Relaxed surfaces of Sc26Bi13La (P4mm)

Miller indices refer to the conventional cell with roughly a = 4.3 Å, c = 54.4 Å. A slab's termination, or an adsorbate's site, needn't be the most stable one. Unless it was free, the lattice is the bulk crystal's, which may come from another functional.

A (001) slab (13 Bi, 1 La and 26 Sc atoms, net moment 9 μB), relaxed in r2SCAN+rVV10 with the first 32 atoms held:
40
Lattice="4.2848 0 0 0 4.2848 0 0 0 66.8341" pbc="T T F"
Bi 0 0 13.559
Sc 2.142 2.142 14.017
Sc 0 0 16.553
Bi 2.142 2.142 17
Sc 2.142 0 19.256
Sc 0 2.142 19.256
Bi 0 0 21.515
Sc 2.142 2.142 21.956
Sc 0 0 24.51
Bi 2.142 2.142 24.951
Sc 2.142 0 27.21
Sc 0 2.142 27.21
Bi 0 0 29.469
Sc 2.142 2.142 29.91
Sc 0 0 32.464
Bi 2.142 2.142 32.905
Sc 2.142 0 35.164
Sc 0 2.142 35.164
Bi 0 0 37.424
Sc 2.142 2.142 37.864
Sc 0 0 40.418
Bi 2.142 2.142 40.859
Sc 2.142 0 43.118
Sc 0 2.142 43.118
Bi 0 0 45.378
Sc 2.142 2.142 45.817
Sc 0 0 48.373
Bi 2.142 2.142 48.812
Sc 2.142 0 51.072
Sc 0 2.142 51.072
Bi 0 0 53.332
Sc 2.142 2.142 53.773
La 2.142 2.142 8.079
Bi 0 0 9.124
Sc 2.142 0 11.311
Sc 0 2.142 11.311
Sc 0 0 56.325
Bi 2.142 2.142 56.774
Sc 2.142 0 59.03
Sc 0 2.142 59.03

A (001) slab (13 Bi, 1 La and 26 Sc atoms, net moment 8.1 μB), relaxed in r2SCAN+rVV10 with the first 32 atoms held:
40
Lattice="4.2848 0 0 0 4.2848 0 0 0 67.3805" pbc="T T F"
Bi 0 0 12.779
Sc 2.142 2.142 13.22
Sc 0 0 15.774
Bi 2.142 2.142 16.214
Sc 2.142 0 18.474
Sc 0 2.142 18.474
Bi 0 0 20.733
Sc 2.142 2.142 21.173
Sc 0 0 23.729
Bi 2.142 2.142 24.167
Sc 2.142 0 26.427
Sc 0 2.142 26.427
Bi 0 0 28.688
Sc 2.142 2.142 29.129
Sc 0 0 31.685
Bi 2.142 2.142 32.123
Sc 2.142 0 34.37
Sc 0 2.142 34.37
La 2.142 2.142 37.471
Bi 0 0 38.823
Sc 2.142 0 40.96
Sc 0 2.142 40.96
Bi 0 0 43.21
Sc 2.142 2.142 43.668
Sc 0 0 46.203
Bi 2.142 2.142 46.651
Sc 2.142 0 48.906
Sc 0 2.142 48.906
Bi 0 0 51.166
Sc 2.142 2.142 51.606
Sc 0 0 54.161
Bi 2.142 2.142 54.601
Sc 0 0 8.022
Bi 2.142 2.142 8.135
Sc 2.142 0 10.499
Sc 0 2.142 10.499
Sc 2.142 0 56.882
Sc 0 2.142 56.882
Bi 0 0 59.246
Sc 2.142 2.142 59.359
